Relaxed structures from a DFT study of an adlayer of SiCl on Ni(111)

They can include metastable forms and reference structures, such as a clean host or a free molecule. Learned potentials proposed many of the starting structures, and made any amorphous part.

A slab (Cl5Ni64Si5, net moment 33 μB), relaxed in rev-vdW-DF2 with the first 32 atoms held:
74
Lattice="9.8909 0 0 -4.9455 8.5658 0 0 0 25" pbc="T T F"
Ni 0 0 6
Ni 2.473 0 6
Ni 4.946 0 6
Ni 7.418 0 6
Ni -1.236 2.141 6
Ni 1.236 2.141 6
Ni 3.709 2.141 6
Ni 6.182 2.141 6
Ni -2.473 4.283 6
Ni 0 4.283 6
Ni 2.473 4.283 6
Ni 4.946 4.283 6
Ni -3.709 6.424 6
Ni -1.236 6.424 6
Ni 1.236 6.424 6
Ni 3.709 6.424 6
Ni 0 1.428 8.019
Ni 2.473 1.428 8.019
Ni 4.946 1.428 8.019
Ni 7.418 1.428 8.019
Ni -1.236 3.569 8.019
Ni 1.236 3.569 8.019
Ni 3.709 3.569 8.019
Ni 6.182 3.569 8.019
Ni -2.473 5.71 8.019
Ni 0 5.71 8.019
Ni 2.473 5.71 8.019
Ni 4.946 5.71 8.019
Ni -3.709 7.852 8.019
Ni -1.236 7.852 8.019
Ni 1.236 7.852 8.019
Ni 3.709 7.852 8.019
Ni 1.245 0.713 9.983
Ni 3.734 0.71 10.049
Ni -0.005 2.845 10.03
Ni 2.49 2.845 10.028
Ni 4.961 2.836 10.049
Ni -1.226 4.991 9.986
Ni 1.243 5.007 10.03
Ni 3.714 4.99 9.983
Ni 6.189 5.013 10.037
Ni -2.483 7.124 10.037
Ni 4.968 7.125 10.04
Ni 6.19 0.709 10.121
Ni 8.646 0.709 10.051
Ni 7.416 2.837 10.051
Ni 0.015 7.149 10.051
Ni 2.472 7.148 10.051
Ni 0.067 0.062 11.989
Ni 2.439 0.062 11.989
Ni -2.379 4.284 11.992
Ni 4.876 4.281 11.989
Ni -1.19 6.342 11.993
Ni 3.689 6.335 11.989
Ni -1.212 2.143 12.074
Ni 1.247 2.118 12.058
Ni 3.706 2.143 12.07
Ni -0.001 4.284 12.061
Ni 2.498 4.285 12.058
Ni 1.247 6.402 12.074
Ni 6.192 2.247 12.242
Ni -0.086 8.504 12.242
Ni 2.585 8.501 12.244
Ni -3.702 6.42 12.525
Si 1.254 3.559 13.688
Si 6.19 4.28 13.679
Si -1.849 7.489 13.679
Si 4.292 7.516 13.672
Si 6.198 0.704 13.775
Cl 1.253 3.558 15.739
Cl 6.185 4.243 15.73
Cl -1.818 7.513 15.73
Cl 4.288 7.519 15.724
Cl 6.18 0.715 15.823

A slab (Cl6Ni64Si6, net moment 31.4 μB), relaxed in rev-vdW-DF2 with the first 32 atoms held:
76
Lattice="9.8909 0 0 -4.9455 8.5658 0 0 0 25" pbc="T T F"
Ni 0 0 6
Ni 2.473 0 6
Ni 4.946 0 6
Ni 7.418 0 6
Ni -1.236 2.141 6
Ni 1.236 2.141 6
Ni 3.709 2.141 6
Ni 6.182 2.141 6
Ni -2.473 4.283 6
Ni 0 4.283 6
Ni 2.473 4.283 6
Ni 4.946 4.283 6
Ni -3.709 6.424 6
Ni -1.236 6.424 6
Ni 1.236 6.424 6
Ni 3.709 6.424 6
Ni 0 1.428 8.019
Ni 2.473 1.428 8.019
Ni 4.946 1.428 8.019
Ni 7.418 1.428 8.019
Ni -1.236 3.569 8.019
Ni 1.236 3.569 8.019
Ni 3.709 3.569 8.019
Ni 6.182 3.569 8.019
Ni -2.473 5.71 8.019
Ni 0 5.71 8.019
Ni 2.473 5.71 8.019
Ni 4.946 5.71 8.019
Ni -3.709 7.852 8.019
Ni -1.236 7.852 8.019
Ni 1.236 7.852 8.019
Ni 3.709 7.852 8.019
Ni 1.234 0.737 10.026
Ni 3.734 0.687 9.998
Ni 0.021 2.844 10.045
Ni 2.504 2.847 10.012
Ni 4.975 2.862 10.036
Ni 7.399 2.851 9.991
Ni -1.232 4.97 10.015
Ni 1.212 4.994 10.016
Ni 3.74 4.987 9.998
Ni -2.48 7.113 10.04
Ni 2.47 7.138 10.039
Ni 6.188 0.699 10.11
Ni 8.656 0.693 10.05
Ni 6.169 5.02 10.079
Ni -0.001 7.131 10.05
Ni 4.98 7.166 10.08
Ni 2.475 0.052 11.935
Ni 3.869 2.022 11.992
Ni 8.557 2.147 11.958
Ni -2.434 4.252 11.993
Ni 2.45 4.392 11.951
Ni -1.2 6.288 12.043
Ni 3.704 6.365 11.956
Ni 6.222 2.167 12.145
Ni 0.019 4.213 12.15
Ni 1.229 6.39 12.051
Ni 0.097 0.263 12.216
Ni 1.507 2.227 12.205
Ni 4.87 4.234 12.231
Ni 2.59 8.472 12.242
Ni -0.067 8.428 12.252
Ni -3.721 6.548 12.495
Si -0.063 2.343 13.645
Si 3.188 3.259 13.609
Si 4.288 7.455 13.691
Si -1.807 7.566 13.67
Si 6.195 0.7 13.753
Si 6.345 4.718 13.758
Cl -0.262 2.356 15.686
Cl 3.188 3.27 15.66
Cl 4.112 7.236 15.727
Cl -1.894 7.804 15.708
Cl 6.199 0.857 15.793
Cl 6.609 4.46 15.77

A slab (Cl6Ni64Si6, net moment 31.8 μB), relaxed in rev-vdW-DF2 with the first 32 atoms held:
76
Lattice="9.8909 0 0 -4.9455 8.5658 0 0 0 25" pbc="T T F"
Ni 0 0 6
Ni 2.473 0 6
Ni 4.946 0 6
Ni 7.418 0 6
Ni -1.236 2.141 6
Ni 1.236 2.141 6
Ni 3.709 2.141 6
Ni 6.182 2.141 6
Ni -2.473 4.283 6
Ni 0 4.283 6
Ni 2.473 4.283 6
Ni 4.946 4.283 6
Ni -3.709 6.424 6
Ni -1.236 6.424 6
Ni 1.236 6.424 6
Ni 3.709 6.424 6
Ni 0 1.428 8.019
Ni 2.473 1.428 8.019
Ni 4.946 1.428 8.019
Ni 7.418 1.428 8.019
Ni -1.236 3.569 8.019
Ni 1.236 3.569 8.019
Ni 3.709 3.569 8.019
Ni 6.182 3.569 8.019
Ni -2.473 5.71 8.019
Ni 0 5.71 8.019
Ni 2.473 5.71 8.019
Ni 4.946 5.71 8.019
Ni -3.709 7.852 8.019
Ni -1.236 7.852 8.019
Ni 1.236 7.852 8.019
Ni 3.709 7.852 8.019
Ni 3.715 0.688 10.012
Ni 0.02 2.842 10.049
Ni 2.49 2.841 10.02
Ni 7.416 2.83 10.017
Ni -1.217 4.984 9.967
Ni 1.228 5.009 10.004
Ni 3.736 4.988 10.011
Ni -2.486 7.114 10.042
Ni 0.011 7.154 10.031
Ni 2.472 7.156 10.02
Ni 1.225 0.719 10.052
Ni 6.174 0.725 10.107
Ni 8.662 0.699 10.056
Ni 4.972 2.868 10.056
Ni 6.173 5.006 10.081
Ni 4.974 7.144 10.062
Ni -2.329 4.251 11.928
Ni 2.456 0.016 11.988
Ni 3.815 2.042 11.983
Ni 0.047 4.264 12.046
Ni 2.423 4.385 11.961
Ni -1.141 6.305 11.977
Ni 1.253 6.428 12.043
Ni 3.668 6.4 11.966
Ni -1.224 2.145 12.053
Ni 2.522 8.532 12.125
Ni 1.38 2.2 12.218
Ni -0.081 8.465 12.247
Ni -4.9 8.556 12.22
Ni 6.229 2.245 12.264
Ni 4.795 4.265 12.265
Ni -3.57 6.315 12.492
Si 3.006 3.169 13.619
Si -0.019 1.592 13.747
Si 6.409 4.153 13.703
Si -1.764 7.462 13.668
Si 6.216 0.654 13.758
Si 4.649 7.012 13.756
Cl 3.146 3.159 15.668
Cl 6.747 4.113 15.726
Cl -1.832 7.584 15.719
Cl 6.292 0.556 15.803
Cl -0.144 1.803 15.781
Cl 4.239 6.834 15.756

A slab (Cl6Ni64Si6, net moment 30.8 μB), relaxed in rev-vdW-DF2 with the first 32 atoms held:
76
Lattice="9.8909 0 0 -4.9455 8.5658 0 0 0 25" pbc="T T F"
Ni 0 0 6
Ni 2.473 0 6
Ni 4.946 0 6
Ni 7.418 0 6
Ni -1.236 2.141 6
Ni 1.236 2.141 6
Ni 3.709 2.141 6
Ni 6.182 2.141 6
Ni -2.473 4.283 6
Ni 0 4.283 6
Ni 2.473 4.283 6
Ni 4.946 4.283 6
Ni -3.709 6.424 6
Ni -1.236 6.424 6
Ni 1.236 6.424 6
Ni 3.709 6.424 6
Ni 0 1.428 8.019
Ni 2.473 1.428 8.019
Ni 4.946 1.428 8.019
Ni 7.418 1.428 8.019
Ni -1.236 3.569 8.019
Ni 1.236 3.569 8.019
Ni 3.709 3.569 8.019
Ni 6.182 3.569 8.019
Ni -2.473 5.71 8.019
Ni 0 5.71 8.019
Ni 2.473 5.71 8.019
Ni 4.946 5.71 8.019
Ni -3.709 7.852 8.019
Ni -1.236 7.852 8.019
Ni 1.236 7.852 8.019
Ni 3.709 7.852 8.019
Ni 7.425 2.852 9.944
Ni 2.52 2.837 10.03
Ni 1.226 4.967 9.996
Ni 3.745 4.99 9.996
Ni -0.026 7.106 10.027
Ni 2.467 7.162 9.994
Ni 4.944 7.178 10.028
Ni 1.257 0.733 10.073
Ni 3.728 0.689 10.073
Ni 6.172 0.674 10.066
Ni 8.652 0.708 10.06
Ni 0.045 2.856 10.065
Ni 4.955 2.861 10.059
Ni -1.224 4.988 10.061
Ni 6.165 5.025 10.065
Ni -2.491 7.135 10.075
Ni 6.287 2.161 11.95
Ni 2.516 4.358 11.937
Ni 1.303 6.354 11.935
Ni 3.636 6.407 11.932
Ni 8.597 2.2 11.952
Ni 7.406 4.184 11.951
Ni -2.461 8.559 12.04
Ni 0.081 0.358 12.24
Ni 4.003 1.893 12.24
Ni 1.596 2.228 12.244
Ni -1.572 6.294 12.247
Ni 5.942 6.673 12.238
Ni -0.083 8.213 12.236
Ni 0.019 4.287 12.284
Ni 4.945 4.279 12.289
Ni 2.488 8.548 12.289
Si 5.791 0.968 13.655
Si -0.015 2.383 13.656
Si 3.253 3.319 13.656
Si 6.62 5.209 13.658
Si 0.045 6.218 13.656
Si 4.158 7.562 13.654
Cl 5.93 1.209 15.686
Cl -0.295 2.375 15.687
Cl 3.143 3.565 15.688
Cl 6.759 4.962 15.688
Cl 0.308 6.201 15.688
Cl 4.008 7.342 15.687

A slab (Cl7Ni64Si7, net moment 29.7 μB), relaxed in rev-vdW-DF2 with the first 32 atoms held:
78
Lattice="9.8909 0 0 -4.9455 8.5658 0 0 0 25" pbc="T T F"
Ni 0 0 6
Ni 2.473 0 6
Ni 4.946 0 6
Ni 7.418 0 6
Ni -1.236 2.141 6
Ni 1.236 2.141 6
Ni 3.709 2.141 6
Ni 6.182 2.141 6
Ni -2.473 4.283 6
Ni 0 4.283 6
Ni 2.473 4.283 6
Ni 4.946 4.283 6
Ni -3.709 6.424 6
Ni -1.236 6.424 6
Ni 1.236 6.424 6
Ni 3.709 6.424 6
Ni 0 1.428 8.019
Ni 2.473 1.428 8.019
Ni 4.946 1.428 8.019
Ni 7.418 1.428 8.019
Ni -1.236 3.569 8.019
Ni 1.236 3.569 8.019
Ni 3.709 3.569 8.019
Ni 6.182 3.569 8.019
Ni -2.473 5.71 8.019
Ni 0 5.71 8.019
Ni 2.473 5.71 8.019
Ni 4.946 5.71 8.019
Ni -3.709 7.852 8.019
Ni -1.236 7.852 8.019
Ni 1.236 7.852 8.019
Ni 3.709 7.852 8.019
Ni 1.244 0.728 10.031
Ni 3.728 0.68 9.983
Ni 8.662 0.684 10.038
Ni 0.013 2.828 10.036
Ni 2.493 2.872 10.036
Ni 4.972 2.867 10.035
Ni 7.389 2.856 9.984
Ni -1.216 4.987 10.028
Ni 1.215 4.998 10.039
Ni 3.699 4.982 10.028
Ni -0.018 7.147 10.038
Ni 2.497 7.162 9.983
Ni 6.146 5.017 10.065
Ni -2.468 7.09 10.064
Ni 4.99 7.159 10.062
Ni 6.188 0.711 10.178
Ni 2.495 0.004 11.931
Ni 3.851 2.006 11.932
Ni 8.483 2.085 11.938
Ni -2.454 4.266 11.926
Ni 3.704 6.411 11.919
Ni 1.294 6.602 11.938
Ni 0.1 0.19 12.21
Ni 1.512 2.187 12.18
Ni -0.081 4.024 12.173
Ni 4.743 4.247 12.217
Ni 2.308 4.484 12.182
Ni -1.099 6.253 12.213
Ni 6.174 2.254 12.321
Ni -0.08 8.49 12.32
Ni 2.606 8.508 12.331
Ni 6.178 6.415 12.512
Si -0.08 2.083 13.61
Si 3.184 3.147 13.613
Si 0.62 5.454 13.611
Si 6.298 4.41 13.713
Si 4.382 7.34 13.709
Si -2.042 7.491 13.718
Si 6.201 0.707 13.844
Cl -0.262 2.097 15.654
Cl 3.263 2.979 15.657
Cl 6.639 4.303 15.733
Cl 0.729 5.598 15.655
Cl 4.135 7.078 15.729
Cl -2.107 7.853 15.736
Cl 6.187 0.706 15.89

A slab (Cl7Ni64Si7, net moment 29.8 μB), relaxed in rev-vdW-DF2 with the first 32 atoms held:
78
Lattice="9.8909 0 0 -4.9455 8.5658 0 0 0 25" pbc="T T F"
Ni 0 0 6
Ni 2.473 0 6
Ni 4.946 0 6
Ni 7.418 0 6
Ni -1.236 2.141 6
Ni 1.236 2.141 6
Ni 3.709 2.141 6
Ni 6.182 2.141 6
Ni -2.473 4.283 6
Ni 0 4.283 6
Ni 2.473 4.283 6
Ni 4.946 4.283 6
Ni -3.709 6.424 6
Ni -1.236 6.424 6
Ni 1.236 6.424 6
Ni 3.709 6.424 6
Ni 0 1.428 8.019
Ni 2.473 1.428 8.019
Ni 4.946 1.428 8.019
Ni 7.418 1.428 8.019
Ni -1.236 3.569 8.019
Ni 1.236 3.569 8.019
Ni 3.709 3.569 8.019
Ni 6.182 3.569 8.019
Ni -2.473 5.71 8.019
Ni 0 5.71 8.019
Ni 2.473 5.71 8.019
Ni 4.946 5.71 8.019
Ni -3.709 7.852 8.019
Ni -1.236 7.852 8.019
Ni 1.236 7.852 8.019
Ni 3.709 7.852 8.019
Ni 1.242 0.736 9.971
Ni 3.747 0.716 10.042
Ni 8.648 0.723 10.039
Ni 2.495 2.845 10.042
Ni 4.927 2.859 10.042
Ni 7.424 2.851 9.997
Ni 1.239 4.971 10.034
Ni 3.722 4.956 10.016
Ni 6.17 5.008 10.047
Ni 2.48 7.134 9.999
Ni 4.945 7.153 10.036
Ni 6.198 0.695 10.058
Ni -0.015 2.858 10.075
Ni -1.208 5.019 10.052
Ni -2.467 7.105 10.058
Ni -0.016 7.146 10.079
Ni 2.425 0.009 11.903
Ni -2.412 4.263 11.943
Ni 0.071 0.188 12.025
Ni 1.33 2.144 12.041
Ni 6.154 2.232 11.955
Ni 3.653 6.265 11.967
Ni 1.283 6.392 11.969
Ni 2.463 4.245 12.115
Ni 8.503 2.097 12.203
Ni -0.007 4.274 12.221
Ni 6.057 6.574 12.193
Ni 2.66 8.387 12.165
Ni 3.747 2.03 12.279
Ni 5.063 4.326 12.274
Ni 0.201 8.541 12.267
Ni -1.354 6.504 12.495
Si 4.366 7.448 13.596
Si 3.531 0.112 13.702
Si 6.696 1.067 13.652
Si 0.064 2.624 13.707
Si 6.845 5.266 13.704
Si 3.688 3.604 13.784
Si 0.303 5.814 13.77
Cl 4.322 7.413 15.648
Cl 3.117 0.112 15.713
Cl 6.6 1.273 15.692
Cl 0.156 2.44 15.746
Cl 6.999 4.979 15.733
Cl 3.603 3.709 15.827
Cl 0.74 6.006 15.763

A slab (Cl7Ni64Si7, net moment 29.8 μB), relaxed in rev-vdW-DF2 with the first 32 atoms held:
78
Lattice="9.8909 0 0 -4.9455 8.5658 0 0 0 25" pbc="T T F"
Ni 0 0 6
Ni 2.473 0 6
Ni 4.946 0 6
Ni 7.418 0 6
Ni -1.236 2.141 6
Ni 1.236 2.141 6
Ni 3.709 2.141 6
Ni 6.182 2.141 6
Ni -2.473 4.283 6
Ni 0 4.283 6
Ni 2.473 4.283 6
Ni 4.946 4.283 6
Ni -3.709 6.424 6
Ni -1.236 6.424 6
Ni 1.236 6.424 6
Ni 3.709 6.424 6
Ni 0 1.428 8.019
Ni 2.473 1.428 8.019
Ni 4.946 1.428 8.019
Ni 7.418 1.428 8.019
Ni -1.236 3.569 8.019
Ni 1.236 3.569 8.019
Ni 3.709 3.569 8.019
Ni 6.182 3.569 8.019
Ni -2.473 5.71 8.019
Ni 0 5.71 8.019
Ni 2.473 5.71 8.019
Ni 4.946 5.71 8.019
Ni -3.709 7.852 8.019
Ni -1.236 7.852 8.019
Ni 1.236 7.852 8.019
Ni 3.709 7.852 8.019
Ni 3.737 0.699 9.971
Ni 2.495 2.848 10.034
Ni 0.025 2.86 10.047
Ni 4.968 2.856 10.038
Ni 7.423 2.852 9.996
Ni -1.212 5.013 10.039
Ni 1.206 5.004 10.019
Ni 3.713 4.992 10
Ni -2.481 7.104 10.043
Ni -0.011 7.124 10.043
Ni 2.459 7.148 10.034
Ni 1.217 0.725 10.062
Ni 6.203 0.725 10.076
Ni 8.669 0.677 10.054
Ni 6.167 4.991 10.059
Ni 4.97 7.149 10.078
Ni 2.535 0.034 11.904
Ni 8.629 2.096 11.945
Ni 3.86 1.987 12.026
Ni -2.353 4.26 11.953
Ni 2.389 4.407 11.969
Ni 3.68 6.399 11.969
Ni -0.017 8.485 12.042
Ni 1.23 6.448 12.117
Ni 7.441 0.003 12.222
Ni 1.455 2.174 12.197
Ni 6.243 2.292 12.194
Ni 4.725 4.208 12.17
Ni 0.004 4.16 12.27
Ni 6.081 6.262 12.262
Ni -1.329 6.449 12.283
Ni 0.159 0.065 12.496
Si 3.059 3.2 13.602
Si 6.265 4.377 13.649
Si 5.987 0.777 13.706
Si -0.075 2.159 13.703
Si -2.894 7.596 13.704
Si 0.059 5.705 13.787
Si 3.684 7.537 13.771
Cl 5.779 0.787 15.746
Cl -0.393 2.158 15.733
Cl 3.054 3.257 15.654
Cl 6.486 4.352 15.69
Cl -2.673 7.951 15.714
Cl 0.208 5.73 15.829
Cl 3.629 7.054 15.762

A slab (Cl8Ni64Si8, net moment 27.8 μB), relaxed in rev-vdW-DF2 with the first 32 atoms held:
80
Lattice="9.8909 0 0 -4.9455 8.5658 0 0 0 25" pbc="T T F"
Ni 0 0 6
Ni 2.473 0 6
Ni 4.946 0 6
Ni 7.418 0 6
Ni -1.236 2.141 6
Ni 1.236 2.141 6
Ni 3.709 2.141 6
Ni 6.182 2.141 6
Ni -2.473 4.283 6
Ni 0 4.283 6
Ni 2.473 4.283 6
Ni 4.946 4.283 6
Ni -3.709 6.424 6
Ni -1.236 6.424 6
Ni 1.236 6.424 6
Ni 3.709 6.424 6
Ni 0 1.428 8.019
Ni 2.473 1.428 8.019
Ni 4.946 1.428 8.019
Ni 7.418 1.428 8.019
Ni -1.236 3.569 8.019
Ni 1.236 3.569 8.019
Ni 3.709 3.569 8.019
Ni 6.182 3.569 8.019
Ni -2.473 5.71 8.019
Ni 0 5.71 8.019
Ni 2.473 5.71 8.019
Ni 4.946 5.71 8.019
Ni -3.709 7.852 8.019
Ni -1.236 7.852 8.019
Ni 1.236 7.852 8.019
Ni 3.709 7.852 8.019
Ni 1.262 0.692 10.023
Ni 6.192 0.668 10.047
Ni 8.65 0.743 10.025
Ni 0.01 2.809 10.047
Ni 4.971 2.833 10.023
Ni 2.468 2.884 10.025
Ni -1.21 4.975 10.023
Ni 3.72 4.951 10.047
Ni 6.177 5.026 10.025
Ni -2.462 7.092 10.047
Ni 2.499 7.116 10.023
Ni -0.004 7.167 10.025
Ni 3.679 0.743 10.051
Ni 7.388 2.884 10.051
Ni 1.206 5.025 10.051
Ni 4.915 7.167 10.051
Ni 4.681 0.055 12.131
Ni 0.083 0.299 12.105
Ni 6.105 1.87 12.12
Ni 1.545 2.049 12.108
Ni 8.389 2.196 12.131
Ni 3.792 2.441 12.105
Ni -0.077 4.011 12.12
Ni 5.254 4.191 12.108
Ni 2.208 4.338 12.131
Ni -2.39 4.582 12.105
Ni 3.633 6.152 12.12
Ni -0.928 6.332 12.108
Ni 5.917 6.479 12.131
Ni 1.32 6.724 12.106
Ni -2.549 8.294 12.119
Ni 2.781 8.474 12.108
Si 6.219 0.045 13.615
Si 3.143 1.069 13.611
Si 0.038 2.185 13.615
Si 6.851 3.211 13.611
Si 3.747 4.327 13.615
Si 0.67 5.352 13.611
Si -2.436 6.469 13.615
Si 4.379 7.493 13.611
Cl 6.247 0.032 15.659
Cl 3.152 1.107 15.655
Cl 0.066 2.173 15.659
Cl 6.862 3.249 15.655
Cl 3.775 4.315 15.659
Cl 0.679 5.39 15.655
Cl -2.408 6.457 15.659
Cl 4.388 7.531 15.655

A slab (Cl8Ni64Si8, net moment 29.2 μB), relaxed in rev-vdW-DF2 with the first 32 atoms held:
80
Lattice="9.8909 0 0 -4.9455 8.5658 0 0 0 25" pbc="T T F"
Ni 0 0 6
Ni 2.473 0 6
Ni 4.946 0 6
Ni 7.418 0 6
Ni -1.236 2.141 6
Ni 1.236 2.141 6
Ni 3.709 2.141 6
Ni 6.182 2.141 6
Ni -2.473 4.283 6
Ni 0 4.283 6
Ni 2.473 4.283 6
Ni 4.946 4.283 6
Ni -3.709 6.424 6
Ni -1.236 6.424 6
Ni 1.236 6.424 6
Ni 3.709 6.424 6
Ni 0 1.428 8.019
Ni 2.473 1.428 8.019
Ni 4.946 1.428 8.019
Ni 7.418 1.428 8.019
Ni -1.236 3.569 8.019
Ni 1.236 3.569 8.019
Ni 3.709 3.569 8.019
Ni 6.182 3.569 8.019
Ni -2.473 5.71 8.019
Ni 0 5.71 8.019
Ni 2.473 5.71 8.019
Ni 4.946 5.71 8.019
Ni -3.709 7.852 8.019
Ni -1.236 7.852 8.019
Ni 1.236 7.852 8.019
Ni 3.709 7.852 8.019
Ni 1.243 0.706 10.034
Ni 3.715 0.71 10.032
Ni 6.192 0.712 10.034
Ni 8.658 0.712 10.033
Ni 7.425 2.848 10.034
Ni 0.006 2.852 10.032
Ni 2.483 2.853 10.034
Ni 4.949 2.853 10.033
Ni -1.226 4.995 10.034
Ni 1.24 4.995 10.033
Ni 3.716 4.989 10.034
Ni 6.188 4.993 10.032
Ni -2.469 7.136 10.033
Ni 0.006 7.13 10.034
Ni 2.479 7.135 10.032
Ni 4.955 7.136 10.034
Ni 9.869 0.013 12.073
Ni -1.22 2.129 12.117
Ni 1.3 2.105 12.053
Ni 3.728 2.133 12.118
Ni 6.16 2.154 12.073
Ni -2.409 4.246 12.053
Ni 0.018 4.275 12.117
Ni 2.451 4.296 12.073
Ni 4.962 4.271 12.117
Ni -3.691 6.416 12.117
Ni -1.258 6.437 12.073
Ni 1.253 6.412 12.117
Ni 3.772 6.388 12.053
Ni 0.063 8.529 12.053
Ni -2.457 8.554 12.118
Ni 2.491 8.558 12.117
Si 3.831 0.643 13.719
Si 7.351 1.466 13.733
Si 0.121 2.785 13.719
Si 3.642 3.608 13.733
Si 6.303 4.926 13.719
Si -0.067 5.749 13.733
Si 2.594 7.068 13.719
Si -3.777 7.891 13.733
Cl 4.058 0.512 15.75
Cl 7.159 1.577 15.771
Cl 0.349 2.654 15.751
Cl 3.45 3.718 15.771
Cl 6.53 4.795 15.751
Cl -0.259 5.86 15.771
Cl 2.822 6.936 15.75
Cl -3.968 8.001 15.771

A slab (Cl9Ni64Si9, net moment 29.2 μB), relaxed in rev-vdW-DF2 with the first 32 atoms held:
82
Lattice="9.8909 0 0 -4.9455 8.5658 0 0 0 25" pbc="T T F"
Ni 0 0 6
Ni 2.473 0 6
Ni 4.946 0 6
Ni 7.418 0 6
Ni -1.236 2.141 6
Ni 1.236 2.141 6
Ni 3.709 2.141 6
Ni 6.182 2.141 6
Ni -2.473 4.283 6
Ni 0 4.283 6
Ni 2.473 4.283 6
Ni 4.946 4.283 6
Ni -3.709 6.424 6
Ni -1.236 6.424 6
Ni 1.236 6.424 6
Ni 3.709 6.424 6
Ni 0 1.428 8.019
Ni 2.473 1.428 8.019
Ni 4.946 1.428 8.019
Ni 7.418 1.428 8.019
Ni -1.236 3.569 8.019
Ni 1.236 3.569 8.019
Ni 3.709 3.569 8.019
Ni 6.182 3.569 8.019
Ni -2.473 5.71 8.019
Ni 0 5.71 8.019
Ni 2.473 5.71 8.019
Ni 4.946 5.71 8.019
Ni -3.709 7.852 8.019
Ni -1.236 7.852 8.019
Ni 1.236 7.852 8.019
Ni 3.709 7.852 8.019
Ni 0.036 2.855 9.91
Ni 7.393 2.857 9.912
Ni 1.268 0.686 10.036
Ni 6.154 0.686 10.038
Ni 8.658 0.688 9.953
Ni 2.491 2.874 10.048
Ni 4.936 2.873 10.05
Ni -1.233 5.041 9.991
Ni 1.278 5.002 10.023
Ni 6.147 5.001 10.028
Ni 3.71 0.688 10.117
Ni -2.46 7.142 10.131
Ni -0.01 7.142 10.131
Ni 2.492 7.12 10.063
Ni 4.93 7.119 10.068
Ni 3.713 4.99 10.252
Ni -1.224 2.23 11.791
Ni -2.418 4.21 11.878
Ni -0.028 4.211 11.875
Ni -0.026 0.064 12.033
Ni 7.467 0.069 12.027
Ni 1.133 2.142 11.952
Ni 6.31 2.138 11.953
Ni 3.725 2.13 12.07
Ni 1.262 6.383 12.087
Ni 6.174 6.383 12.093
Ni 2.397 0.045 12.489
Ni 5.055 0.035 12.49
Ni 2.364 4.188 12.502
Ni 5.076 4.182 12.495
Ni -1.225 6.252 12.478
Ni 3.715 6.491 12.472
Si 8.67 1.155 13.583
Si 2.296 2.117 13.734
Si 5.151 2.111 13.735
Si 0.515 5.096 13.72
Si 6.902 5.084 13.721
Si -4.269 7.634 13.797
Si 1.886 7.597 13.791
Si 3.73 4.956 14.032
Si -1.225 7.792 14.032
Cl 8.669 1.915 15.477
Cl 0.392 4.832 15.745
Cl 7.056 4.828 15.746
Cl 2.067 2.033 15.768
Cl 5.381 2.029 15.768
Cl 2.035 7.686 15.839
Cl 5.417 7.687 15.842
Cl 3.725 4.882 16.077
Cl -1.219 7.737 16.079

A slab (Cl9Ni64Si9, net moment 29.2 μB), relaxed in rev-vdW-DF2 with the first 32 atoms held:
82
Lattice="9.8909 0 0 -4.9455 8.5658 0 0 0 25" pbc="T T F"
Ni 0 0 6
Ni 2.473 0 6
Ni 4.946 0 6
Ni 7.418 0 6
Ni -1.236 2.141 6
Ni 1.236 2.141 6
Ni 3.709 2.141 6
Ni 6.182 2.141 6
Ni -2.473 4.283 6
Ni 0 4.283 6
Ni 2.473 4.283 6
Ni 4.946 4.283 6
Ni -3.709 6.424 6
Ni -1.236 6.424 6
Ni 1.236 6.424 6
Ni 3.709 6.424 6
Ni 0 1.428 8.019
Ni 2.473 1.428 8.019
Ni 4.946 1.428 8.019
Ni 7.418 1.428 8.019
Ni -1.236 3.569 8.019
Ni 1.236 3.569 8.019
Ni 3.709 3.569 8.019
Ni 6.182 3.569 8.019
Ni -2.473 5.71 8.019
Ni 0 5.71 8.019
Ni 2.473 5.71 8.019
Ni 4.946 5.71 8.019
Ni -3.709 7.852 8.019
Ni -1.236 7.852 8.019
Ni 1.236 7.852 8.019
Ni 3.709 7.852 8.019
Ni 0.032 2.853 9.921
Ni 7.404 2.86 9.908
Ni 1.26 0.684 10.041
Ni 6.169 0.684 10.038
Ni 8.657 0.68 9.975
Ni 2.476 2.869 10.048
Ni 4.942 2.876 10.034
Ni -1.226 5.041 9.994
Ni 1.273 5.012 10.044
Ni 6.155 5.003 10.03
Ni 3.704 0.703 10.098
Ni -2.457 7.142 10.123
Ni 2.488 7.124 10.071
Ni 4.937 7.115 10.064
Ni -0.012 7.15 10.107
Ni 3.711 4.977 10.186
Ni -1.235 2.217 11.804
Ni 6.314 2.153 11.925
Ni -2.407 4.215 11.882
Ni -0.028 4.206 11.893
Ni 1.111 2.117 11.983
Ni 9.866 0.01 12.068
Ni 7.444 0.066 12.112
Ni 3.736 2.191 12.058
Ni 6.188 6.403 12.109
Ni 1.218 6.461 12.117
Ni 5.01 0.072 12.312
Ni 3.735 6.399 12.273
Ni 2.469 0.085 12.394
Ni 2.346 4.216 12.46
Ni 5.093 4.193 12.456
Ni -1.222 6.258 12.453
Si 8.738 1.155 13.606
Si 5.177 1.957 13.698
Si 2.327 2.253 13.724
Si 0.493 5.147 13.724
Si 6.863 5.069 13.72
Si 2.346 7.31 13.818
Si -3.977 7.766 13.809
Si 3.751 4.982 13.983
Si -1.13 7.832 13.956
Cl 8.748 1.908 15.502
Cl 5.471 1.999 15.72
Cl -2.777 4.817 15.733
Cl 0.439 4.832 15.746
Cl 2.148 2.045 15.755
Cl -4.365 7.689 15.828
Cl 2.153 7.652 15.84
Cl 3.818 4.854 16.032
Cl -1.1 7.75 16.005
